Relaxed surfaces of MgBi2O4 (P42/mbc)

Miller indices refer to the conventional cell with roughly a = 8.7 Å, c = 6.2 Å. A slab's termination, or an adsorbate's site, needn't be the most stable one. Unless it was free, the lattice is the bulk crystal's, which may come from another functional.

A (110) slab (16 Bi, 8 Mg and 32 O atoms), relaxed in r2SCAN:
56
Lattice="6.1824 0 0 0 12.0979 0 0 0 28.4218" pbc="T T F"
O 1.546 3.024 7.204
O 4.637 3.024 7.204
Bi 0 2.065 8.171
Bi 3.091 3.984 8.171
O 3.091 2.744 9.83
O 0 3.305 9.83
Bi 3.091 0.082 10.03
Bi 0 5.967 10.03
O 3.091 7.752 10.851
O 0 10.395 10.851
O 1.561 0.919 11.201
O 4.621 0.919 11.201
Mg 1.546 3.024 11.183
Mg 4.637 3.024 11.183
O 1.53 5.13 11.201
O 4.652 5.13 11.201
O 0 7.714 11.157
Mg 1.546 9.073 11.209
Mg 4.637 9.073 11.209
O 3.091 10.433 11.157
Bi 3.091 6.167 12.145
Bi 0 11.98 12.145
O 0 2.742 12.595
O 3.091 3.307 12.595
O 1.546 9.073 13.261
O 4.637 9.073 13.261
Bi 3.091 2.008 14.142
Bi 0 4.041 14.142
Bi 0 8.057 14.279
Bi 3.091 10.09 14.279
O 1.546 3.024 15.161
O 4.637 3.024 15.161
O 3.091 8.791 15.827
O 0 9.356 15.827
Bi 0 0.118 16.277
Bi 3.091 5.931 16.277
Mg 1.546 3.024 17.213
Mg 4.637 3.024 17.213
O 1.53 6.968 17.221
O 4.652 6.968 17.221
Mg 1.546 9.073 17.239
Mg 4.637 9.073 17.239
O 1.561 11.179 17.221
O 4.621 11.179 17.221
O 3.091 1.665 17.265
O 0 4.384 17.265
O 0 1.703 17.57
O 3.091 4.346 17.57
Bi 0 6.131 18.392
Bi 3.091 12.016 18.392
O 0 8.793 18.592
O 3.091 9.354 18.592
Bi 3.091 8.114 20.251
Bi 0 10.033 20.251
O 1.546 9.073 21.218
O 4.637 9.073 21.218
